Relaxed structures from a DFT study of an adlayer of RuCp on Ru(10-15)

They can include metastable forms and reference structures, such as a clean host or a free molecule. Learned potentials proposed many of the starting structures, and made any amorphous part.

A slab (C40H40Ru108), relaxed in rev-vdW-DF2 with the first 50 atoms held:
188
Lattice="14.2115 0 0 -6.4626 11.9131 0 0 0 27.5" pbc="T T F"
Ru 7.378 0.919 6
Ru 6.086 3.301 6
Ru 4.793 5.684 6
Ru 3.501 8.067 6
Ru 2.208 10.449 6
Ru 0.273 0.148 6.134
Ru -1.02 2.53 6.134
Ru -2.312 4.913 6.134
Ru -3.605 7.296 6.134
Ru -4.897 9.678 6.134
Ru 4.793 1.058 6.803
Ru 3.501 3.441 6.803
Ru 2.208 5.824 6.803
Ru 0.916 8.206 6.803
Ru -0.377 10.589 6.803
Ru 11.899 0.287 6.937
Ru 10.607 2.67 6.937
Ru 9.314 5.053 6.937
Ru 8.022 7.435 6.937
Ru 6.729 9.818 6.937
Ru 2.208 1.198 7.607
Ru 0.916 3.581 7.607
Ru -0.377 5.963 7.607
Ru -1.669 8.346 7.607
Ru -2.962 10.729 7.607
Ru 9.314 0.427 7.741
Ru 8.022 2.81 7.741
Ru 6.729 5.192 7.741
Ru 5.437 7.575 7.741
Ru 4.144 9.957 7.741
Ru -0.377 1.338 8.41
Ru -1.669 3.72 8.41
Ru -2.962 6.103 8.41
Ru -4.254 8.485 8.41
Ru -5.547 10.868 8.41
Ru 6.729 0.567 8.544
Ru 5.437 2.949 8.544
Ru 4.144 5.332 8.544
Ru 2.852 7.714 8.544
Ru 1.559 10.097 8.544
Ru 11.25 1.477 9.214
Ru 9.957 3.86 9.214
Ru 8.665 6.242 9.214
Ru 7.372 8.625 9.214
Ru 6.08 11.008 9.214
Ru 4.144 0.706 9.348
Ru 2.852 3.089 9.348
Ru 1.559 5.471 9.348
Ru 0.267 7.854 9.348
Ru -1.026 10.237 9.348
Ru 8.667 1.624 10.042
Ru 7.386 4.006 10.007
Ru 6.082 6.372 10.021
Ru 4.787 8.765 9.999
Ru 3.494 11.155 10.026
Ru 1.564 0.852 10.121
Ru 0.27 3.224 10.114
Ru -1.024 5.61 10.126
Ru -2.324 7.99 10.131
Ru -3.616 10.37 10.128
Ru 6.072 1.749 10.832
Ru 4.782 4.122 10.825
Ru 3.483 6.524 10.794
Ru 2.204 8.901 10.803
Ru 0.898 11.293 10.812
Ru 13.181 0.99 10.922
Ru 11.873 3.364 10.931
Ru 9.287 8.121 10.937
Ru 8.01 10.515 10.929
Ru 10.572 5.758 10.982
Ru 3.473 1.883 11.64
Ru 2.184 4.282 11.612
Ru 0.871 6.642 11.618
Ru -0.4 9.042 11.601
Ru -1.716 11.414 11.627
Ru 6.708 8.27 11.723
Ru 5.386 10.666 11.731
Ru 10.598 1.083 11.755
Ru 9.287 3.526 11.774
Ru 7.988 5.86 11.794
Ru 0.925 2.034 12.341
Ru -0.429 4.407 12.343
Ru -1.633 6.81 12.344
Ru -4.3 11.57 12.325
Ru -3.004 9.142 12.409
Ru 8.002 1.258 12.536
Ru 6.705 3.639 12.535
Ru 5.367 6.02 12.512
Ru 4.164 8.425 12.489
Ru 2.834 10.765 12.486
Ru 12.56 2.213 13.076
Ru 8.605 9.291 13.108
Ru 7.331 11.707 13.106
Ru 11.313 4.574 13.16
Ru 2.859 6.161 13.219
Ru 9.874 7.03 13.25
Ru 1.552 8.497 13.263
Ru 0.197 10.92 13.331
Ru 5.551 1.323 13.355
Ru 4.152 3.923 13.352
Ru 6.094 9.642 13.932
Ru 10.137 2.287 13.977
Ru 1.594 3.88 14.065
Ru 7.272 7.21 14.054
Ru -1.042 8.666 14.084
Ru -2.36 11.012 14.166
H 1.375 0.408 14.653
Ru -2.519 6.637 14.755
H 2.961 10.8 14.829
H 4.549 11.63 14.755
H 13.393 0.587 14.866
Ru 5.537 2.975 15.014
H 8.721 4.509 15.027
C 2.089 10.162 14.978
H -0.184 5.891 15.083
C -4.24 11.831 15.131
H 7.556 2.043 15.283
H 6.853 4.625 15.35
H 4.681 6.194 15.281
C 2.196 8.758 15.307
H -4.857 9.666 15.322
H -1.071 3.353 15.377
C 9.17 3.614 15.43
C 0.404 5.048 15.446
C 0.795 10.669 15.403
C 5.25 11.156 15.443
C 6.656 11.509 15.374
H 3.538 1.665 15.493
C 8.579 2.321 15.536
C 5.687 6.526 15.53
H 3.14 8.241 15.483
C -4.126 10.458 15.511
C 3.362 0.603 15.634
C -0.062 3.697 15.59
C 6.831 5.686 15.619
C 0.912 8.357 15.81
C 10.531 3.509 15.854
C 1.755 5.095 15.928
C 6.082 7.84 15.924
C 0.05 9.491 15.898
H 0.692 11.657 15.857
C 9.582 1.414 15.988
H 11.231 4.336 15.978
H 2.379 5.981 16.037
C 1.01 2.91 16.085
C 7.935 6.457 16.071
H 5.412 8.675 16.116
H 9.431 0.367 16.213
C 10.794 2.143 16.174
C 7.48 7.796 16.243
H 0.973 1.848 16.306
C 2.13 3.767 16.287
H 8.934 6.1 16.287
H 0.707 7.403 16.284
C -2.933 10.307 16.271
C -2.285 11.576 16.341
H 11.731 1.732 16.546
H 8.05 8.639 16.621
H 3.093 3.474 16.678
H -0.683 9.574 16.695
C 7.209 11.242 16.674
H -1.413 7.734 16.812
H -2.618 9.39 16.752
C 4.982 10.714 16.768
H -1.367 11.801 16.876
C -2.09 6.891 16.959
H -5.973 11.404 16.985
H -4.1 7.92 17.102
H 4.019 10.372 17.15
C 5.257 2.743 17.244
H 4.352 2.133 17.302
C -3.47 7.075 17.365
C 6.183 10.762 17.501
H 6.824 1.134 17.566
C 6.518 2.171 17.696
H 4.44 4.826 17.658
H -0.606 5.334 17.669
C -1.623 5.714 17.676
C 5.256 4.112 17.752
C 10.388 6.025 18.206
C 7.248 3.152 18.341
C 6.464 4.35 18.38
C -2.676 5.197 18.407
H 6.306 10.449 18.537
H 9.404 5.858 18.645
H 8.256 3.041 18.742
H 6.778 5.297 18.818
H 11.568 4.304 19.031
